Relaxed structures: P-3m1 CaZn2As2(0001) on R-3m CaGa2As2(20-25)

5 cells of CaZn2As2(0001) on 1 of CaGa2As2(20-25), with [11-20] along [1-210]; the film is strained by −1.9% and −3.8% in the plane and +1.8% along its normal. The learned potential PET-MAD placed the film on the substrate, for up to three pairs of terminations. DFT then relaxed up to 6 Å on each side of the interface, with the rest of the substrate held and the rest of the film rigid, and the same atoms of each slab alone.

The interface (68 As, 34 Ca, 28 Ga and 40 Zn atoms), relaxed in r2SCAN+rVV10:
170
Lattice="3.9761 0 0 -1.9881 17.5578 0 0 0 64" pbc="T T F"
As 1.986 16.449 7.128
Ga -0.004 14.879 7.279
Ca 1.984 1.192 7.551
As -0.003 3.396 7.817
Ga 1.987 7.124 8.345
Ga 1.986 4.645 8.564
As -0.001 8.606 8.607
Ca 1.985 10.822 9.136
As -0.003 13.087 9.34
Ga 1.991 16.587 9.636
As 1.991 0.378 10.348
Ga 1.985 14.281 10.368
Ca 0 2.587 10.714
As 1.99 4.77 11.18
Ga 0.001 8.392 11.168
As 1.99 9.756 11.904
Ga 0.001 6.083 11.959
Ca 0 11.93 12.386
Ga 1.988 0.188 12.803
As 1.988 14.117 12.844
As 0 1.527 13.555
Ga 0 15.456 13.595
Ca 1.988 3.714 14.013
Ga 1.988 9.53 14.43
As 0 5.901 14.471
Ga 1.988 7.24 15.222
As 0 10.868 15.182
Ca 1.988 13.056 15.64
Ga 0 1.314 16.057
As 0 15.243 16.098
As 1.988 2.652 16.809
Ga 1.988 16.581 16.849
Ca 0 4.84 17.267
As 1.988 7.027 17.725
Ga 0 10.655 17.684
As 1.988 11.994 18.436
Ga 0 8.365 18.477
Ca 0 14.181 18.894
Ga 1.988 2.439 19.312
As 1.988 16.368 19.352
Ga 1.988 0.149 20.104
As 0 3.778 20.063
Ca 1.988 5.965 20.521
Ga 1.988 11.781 20.939
As 0 8.152 20.979
Ga 1.988 9.491 21.731
As 0 13.12 21.69
Ca 1.988 15.307 22.148
Ga 0 3.565 22.566
As 0 17.494 22.606
As 1.988 4.903 23.317
Ga 0 1.275 23.358
Ca 0.001 7.092 23.845
Ga -0.01 12.837 24.243
As 1.982 9.219 24.312
As 1.969 14.163 25.043
Ga -0.008 10.533 25.059
Ca 0.019 16.388 25.372
As 0.091 1.021 25.775
Ga 1.987 4.756 25.766
Ga 2.108 2.394 26.325
As -0.025 5.978 26.707
As -0.017 10.383 27.631
Ga 1.921 14.234 27.614
Ca 1.902 8.033 27.677
As -0.081 15.622 28.195
Ga 2.009 11.772 28.271
Ca 0.044 0.31 28.645
As 2.378 2.797 28.699
Ga 0.342 4.362 28.758
Zn -0.47 9.219 30.483
Zn 1.346 5.564 30.709
Zn 1.327 12.766 30.725
Zn -0.469 15.966 30.665
Zn 3.17 2.13 30.989
As 1.497 7.968 30.954
As -0.659 11.502 31.2
As 1.206 0.797 31.465
As 3.308 4.491 31.609
As 1.496 14.959 31.572
Ca -0.601 6.823 33.243
Ca 1.369 10.285 33.178
Ca -0.571 13.781 33.327
Ca 1.279 17.253 33.343
Ca 1.306 3.218 33.359
As 3.329 2.056 35.143
As 1.359 5.588 35.108
As -0.633 9.099 35.069
As 1.365 12.572 35.118
As -0.651 16.098 35.162
Zn 1.351 0.874 35.929
Zn 3.339 4.386 35.929
Zn 1.351 7.898 35.929
Zn -0.637 11.409 35.929
Zn 1.351 14.921 35.929
Zn 3.345 2.075 37.716
Zn 1.357 5.586 37.716
Zn -0.632 9.098 37.716
Zn 1.357 12.61 37.716
Zn -0.632 16.121 37.716
As 1.355 0.891 38.535
As 3.343 4.403 38.535
As 1.355 7.914 38.535
As -0.633 11.426 38.535
As 1.355 14.938 38.535
Ca 1.353 3.23 40.368
Ca -0.635 6.742 40.368
Ca 1.353 10.254 40.368
Ca -0.635 13.765 40.368
Ca 1.353 17.277 40.368
As 3.34 2.057 42.203
As 1.352 5.569 42.203
As -0.636 9.08 42.203
As 1.352 12.592 42.203
As -0.636 16.103 42.203
Zn 1.351 0.874 43.019
Zn 3.339 4.386 43.019
Zn 1.351 7.898 43.019
Zn -0.637 11.409 43.019
Zn 1.351 14.921 43.019
Zn 3.345 2.075 44.806
Zn 1.357 5.586 44.806
Zn -0.632 9.098 44.806
Zn 1.357 12.61 44.806
Zn -0.632 16.121 44.806
As 1.355 0.891 45.624
As 3.343 4.403 45.624
As 1.355 7.914 45.624
As -0.633 11.426 45.624
As 1.355 14.938 45.624
Ca 1.353 3.23 47.457
Ca -0.635 6.742 47.457
Ca 1.353 10.254 47.457
Ca -0.635 13.765 47.457
Ca 1.353 17.277 47.457
As 3.34 2.057 49.293
As 1.352 5.569 49.293
As -0.636 9.08 49.293
As 1.352 12.592 49.293
As -0.636 16.103 49.293
Zn 1.351 0.874 50.108
Zn 3.339 4.386 50.108
Zn 1.351 7.898 50.108
Zn -0.637 11.409 50.108
Zn 1.351 14.921 50.108
Zn 3.345 2.075 51.896
Zn 1.357 5.586 51.896
Zn -0.632 9.098 51.896
Zn 1.357 12.61 51.896
Zn -0.632 16.121 51.896
As 1.355 0.888 52.702
As 3.343 4.4 52.702
As 1.355 7.912 52.702
As -0.633 11.423 52.702
As 1.355 14.935 52.702
Ca 1.352 3.218 54.531
Ca -0.636 6.73 54.531
Ca 1.352 10.241 54.531
Ca -0.636 13.753 54.531
Ca 1.352 17.264 54.531
As 3.341 2.052 56.503
As 1.353 5.563 56.503
As -0.635 9.075 56.503
As 1.353 12.586 56.503
As -0.635 16.098 56.503
Zn 1.353 0.864 56.926
Zn 3.341 4.376 56.926
Zn 1.353 7.888 56.926
Zn -0.635 11.399 56.926
Zn 1.353 14.911 56.926

The strained slab of P-3m1 CaZn2As2(0001) alone (40 As, 20 Ca and 40 Zn atoms), relaxed in r2SCAN+rVV10:
100
Lattice="3.9761 0 0 -1.9881 17.5578 0 0 0 40.32" pbc="T T F"
Zn 3.363 2.064 7.145
Zn 1.373 5.577 7.147
Zn -0.616 9.088 7.147
Zn 1.373 12.599 7.147
Zn -0.614 16.109 7.146
As 1.374 0.876 7.567
As 3.361 4.389 7.572
As 1.373 7.901 7.571
As -0.615 11.412 7.57
As 1.374 14.924 7.573
Ca 1.372 3.222 9.54
Ca -0.616 6.734 9.54
Ca 1.372 10.246 9.54
Ca -0.616 13.757 9.541
Ca 1.372 17.268 9.54
As 3.362 2.04 11.369
As 1.374 5.552 11.369
As -0.614 9.064 11.369
As 1.374 12.575 11.37
As -0.614 16.086 11.37
Zn 1.376 0.854 12.179
Zn 3.364 4.365 12.179
Zn 1.376 7.877 12.179
Zn -0.612 11.389 12.179
Zn 1.376 14.9 12.179
Zn 3.37 2.054 13.966
Zn 1.382 5.566 13.966
Zn -0.606 9.077 13.966
Zn 1.382 12.589 13.966
Zn -0.606 16.101 13.966
As 1.38 0.871 14.784
As 3.368 4.382 14.784
As 1.38 7.894 14.784
As -0.608 11.405 14.784
As 1.38 14.917 14.784
Ca 1.379 3.21 16.617
Ca -0.609 6.721 16.617
Ca 1.379 10.233 16.617
Ca -0.609 13.745 16.617
Ca 1.379 17.256 16.617
As 3.365 2.037 18.453
As 1.377 5.548 18.453
As -0.611 9.06 18.453
As 1.377 12.571 18.453
As -0.611 16.083 18.453
Zn 1.376 0.854 19.268
Zn 3.364 4.365 19.268
Zn 1.376 7.877 19.268
Zn -0.612 11.389 19.268
Zn 1.376 14.9 19.268
Zn 3.37 2.054 21.055
Zn 1.382 5.566 21.055
Zn -0.606 9.077 21.055
Zn 1.382 12.589 21.055
Zn -0.606 16.101 21.055
As 1.38 0.871 21.874
As 3.368 4.382 21.874
As 1.38 7.894 21.874
As -0.608 11.405 21.874
As 1.38 14.917 21.874
Ca 1.379 3.21 23.707
Ca -0.609 6.721 23.707
Ca 1.379 10.233 23.707
Ca -0.609 13.745 23.707
Ca 1.379 17.256 23.707
As 3.365 2.037 25.542
As 1.377 5.548 25.542
As -0.611 9.06 25.542
As 1.377 12.571 25.542
As -0.611 16.083 25.542
Zn 1.376 0.854 26.358
Zn 3.364 4.365 26.358
Zn 1.376 7.877 26.358
Zn -0.612 11.389 26.358
Zn 1.376 14.9 26.358
Zn 3.37 2.054 28.145
Zn 1.382 5.566 28.145
Zn -0.606 9.077 28.145
Zn 1.382 12.589 28.145
Zn -0.606 16.101 28.145
As 1.38 0.868 28.952
As 3.368 4.379 28.952
As 1.38 7.891 28.952
As -0.608 11.402 28.952
As 1.38 14.914 28.952
Ca 1.377 3.197 30.78
Ca -0.611 6.709 30.78
Ca 1.378 10.22 30.78
Ca -0.611 13.732 30.78
Ca 1.378 17.244 30.78
As 3.366 2.031 32.752
As 1.378 5.543 32.752
As -0.61 9.054 32.752
As 1.378 12.566 32.752
As -0.61 16.078 32.752
Zn 1.378 0.844 33.175
Zn 3.366 4.355 33.175
Zn 1.378 7.867 33.175
Zn -0.61 11.379 33.175
Zn 1.378 14.89 33.175
